Relaxed surfaces of NdRh2SiGe (P4/mmm)

Miller indices refer to the conventional cell with roughly a = 4.1 Å, c = 10.3 Å. A slab's termination, or an adsorbate's site, needn't be the most stable one. Unless it was free, the lattice is the bulk crystal's, which may come from another functional.

A (001) slab (2 Ge, 2 Nd, 4 Rh and 2 Si atoms), relaxed in RPBE with the first 5 atoms held:
10
Lattice="4.1642 0 0 0 4.1642 0 0 0 24.6709" pbc="T T F"
Nd 0 0 6.817
Ge 2.082 2.082 7.73
Rh 2.082 0 9.222
Rh 0 2.082 9.222
Si 0 0 10.447
Nd 2.082 2.082 11.671
Si 0 0 13.072
Rh 2.082 0 14.241
Rh 0 2.082 14.241
Ge 2.082 2.082 15.573

A (001) slab (2 Ge, 2 Nd, 4 Rh and 2 Si atoms), relaxed in RPBE with the first 5 atoms held:
10
Lattice="4.1642 0 0 0 4.1642 0 0 0 24.6709" pbc="T T F"
Ge 2.082 2.082 6.598
Rh 2.082 0 7.932
Rh 0 2.082 7.932
Si 0 0 9.127
Nd 2.082 2.082 10.425
Si 0 0 11.671
Rh 2.082 0 12.939
Rh 0 2.082 12.939
Ge 2.082 2.082 14.425
Nd 0 0 15.324

A (001) slab with H added as an adsorbate (8 Ge, 1 H, 8 Nd, 16 Rh and 8 Si atoms), relaxed in RPBE with the first 20 atoms held:
41
Lattice="8.3285 0 0 0 8.3285 0 0 0 24.6709" pbc="T T F"
Ge 2.082 2.082 6.598
Ge 6.246 2.082 6.598
Ge 2.082 6.246 6.598
Ge 6.246 6.246 6.598
Rh 2.082 0 7.932
Rh 6.246 0 7.932
Rh 0 2.082 7.932
Rh 4.164 2.082 7.932
Rh 2.082 4.164 7.932
Rh 6.246 4.164 7.932
Rh 0 6.246 7.932
Rh 4.164 6.246 7.932
Si 0 0 9.127
Si 4.164 0 9.127
Si 0 4.164 9.127
Si 4.164 4.164 9.127
Nd 2.082 2.082 10.425
Nd 6.246 2.082 10.425
Nd 2.082 6.246 10.425
Nd 6.246 6.246 10.425
Si 0 0.005 11.679
Si 0 4.16 11.679
Si 4.164 4.18 11.682
Si 4.164 8.313 11.682
Rh 0 2.082 12.95
Rh 4.164 2.082 12.894
Rh 2.078 4.18 12.932
Rh 6.251 4.18 12.932
Rh 0 6.246 12.916
Rh 2.078 8.313 12.932
Rh 6.251 8.313 12.932
Rh 4.164 6.246 12.97
Ge 2.118 2.082 14.36
Ge 6.211 2.082 14.36
Ge 2.028 6.246 14.458
Ge 6.3 6.246 14.458
Nd 4.164 4.182 15.296
Nd 4.164 8.311 15.296
Nd 0 0.152 15.461
Nd 0 4.012 15.461
H 0 2.082 16.782

A (001) slab with H added as an adsorbate (8 Ge, 1 H, 8 Nd, 16 Rh and 8 Si atoms), relaxed in RPBE with the first 20 atoms held:
41
Lattice="8.3285 0 0 0 8.3285 0 0 0 24.6709" pbc="T T F"
Nd 0 0 6.817
Nd 4.164 0 6.817
Nd 0 4.164 6.817
Nd 4.164 4.164 6.817
Ge 2.082 2.082 7.73
Ge 6.246 2.082 7.73
Ge 2.082 6.246 7.73
Ge 6.246 6.246 7.73
Rh 2.082 0 9.222
Rh 6.246 0 9.222
Rh 0 2.082 9.222
Rh 4.164 2.082 9.222
Rh 2.082 4.164 9.222
Rh 6.246 4.164 9.222
Rh 0 6.246 9.222
Rh 4.164 6.246 9.222
Si 0 0 10.447
Si 4.164 0 10.447
Si 0 4.164 10.447
Si 4.164 4.164 10.447
Nd 6.246 2.082 11.649
Nd 2.082 6.246 11.649
Nd 2.082 2.082 11.69
Nd 6.246 6.246 11.682
Si 0.005 0.005 13.077
Si 4.159 0.005 13.077
Si 0.005 4.159 13.077
Si 4.159 4.159 13.077
Rh 6.246 0.008 14.236
Rh 6.246 4.156 14.236
Rh 0.008 6.246 14.236
Rh 4.156 6.246 14.236
Rh 4.174 2.082 14.252
Rh 8.319 2.082 14.252
Rh 2.082 4.174 14.252
Rh 2.082 8.319 14.252
Ge 2.082 2.082 15.579
Ge 6.246 2.082 15.598
Ge 2.082 6.246 15.598
Ge 6.246 6.246 15.565
H 2.082 2.082 17.143

A (001) slab with CO added as an adsorbate (1 C, 8 Ge, 8 Nd, 1 O, 16 Rh and 8 Si atoms), relaxed in RPBE with the first 20 atoms held:
42
Lattice="8.3285 0 0 0 8.3285 0 0 0 24.6709" pbc="T T F"
Ge 2.082 2.082 6.598
Ge 6.246 2.082 6.598
Ge 2.082 6.246 6.598
Ge 6.246 6.246 6.598
Rh 2.082 0 7.932
Rh 6.246 0 7.932
Rh 0 2.082 7.932
Rh 4.164 2.082 7.932
Rh 2.082 4.164 7.932
Rh 6.246 4.164 7.932
Rh 0 6.246 7.932
Rh 4.164 6.246 7.932
Si 0 0 9.127
Si 4.164 0 9.127
Si 0 4.164 9.127
Si 4.164 4.164 9.127
Nd 2.082 2.082 10.425
Nd 6.246 2.082 10.425
Nd 2.082 6.246 10.425
Nd 6.246 6.246 10.425
Si 4.179 4.171 11.694
Si 8.312 4.193 11.703
Si 4.194 8.318 11.692
Si 8.304 8.301 11.676
Rh 4.193 2.069 12.941
Rh 8.266 2.072 12.874
Rh 2.08 4.209 12.933
Rh 2.08 8.255 12.87
Rh 6.243 4.166 12.969
Rh 4.155 6.249 12.956
Rh 0.011 6.256 12.979
Rh 6.251 8.321 12.954
Ge 2.036 2.062 14.121
Ge 6.258 2.067 14.45
Ge 2.105 6.232 14.511
Ge 6.241 6.268 14.466
Nd 0.021 4.113 15.352
Nd 4.176 4.07 15.435
Nd 0.186 0.154 15.51
Nd 4.076 0.15 15.501
C 2 1.621 16.301
O 3.114 2.174 16.774

A (001) slab with CO added as an adsorbate (1 C, 8 Ge, 8 Nd, 1 O, 16 Rh and 8 Si atoms), relaxed in RPBE with the first 20 atoms held:
42
Lattice="8.3285 0 0 0 8.3285 0 0 0 24.6709" pbc="T T F"
Ge 2.082 2.082 6.598
Ge 6.246 2.082 6.598
Ge 2.082 6.246 6.598
Ge 6.246 6.246 6.598
Rh 2.082 0 7.932
Rh 6.246 0 7.932
Rh 0 2.082 7.932
Rh 4.164 2.082 7.932
Rh 2.082 4.164 7.932
Rh 6.246 4.164 7.932
Rh 0 6.246 7.932
Rh 4.164 6.246 7.932
Si 0 0 9.127
Si 4.164 0 9.127
Si 0 4.164 9.127
Si 4.164 4.164 9.127
Nd 2.082 2.082 10.425
Nd 6.246 2.082 10.425
Nd 2.082 6.246 10.425
Nd 6.246 6.246 10.425
Si 4.179 4.179 11.696
Si 8.317 4.194 11.697
Si 4.194 8.317 11.697
Si 8.296 8.296 11.672
Rh 4.203 2.078 12.944
Rh 8.251 2.072 12.864
Rh 2.078 4.203 12.944
Rh 2.072 8.251 12.864
Rh 6.251 0.006 12.968
Rh 6.251 4.163 12.966
Rh 0.006 6.251 12.968
Rh 4.163 6.251 12.966
Ge 2.039 2.039 14.093
Ge 6.247 2.09 14.494
Ge 2.09 6.247 14.494
Ge 6.263 6.263 14.47
Nd 4.064 0.11 15.426
Nd 0.11 4.064 15.426
Nd 4.15 4.15 15.434
Nd 0.164 0.164 15.502
C 1.807 1.807 16.305
O 2.666 2.666 16.794
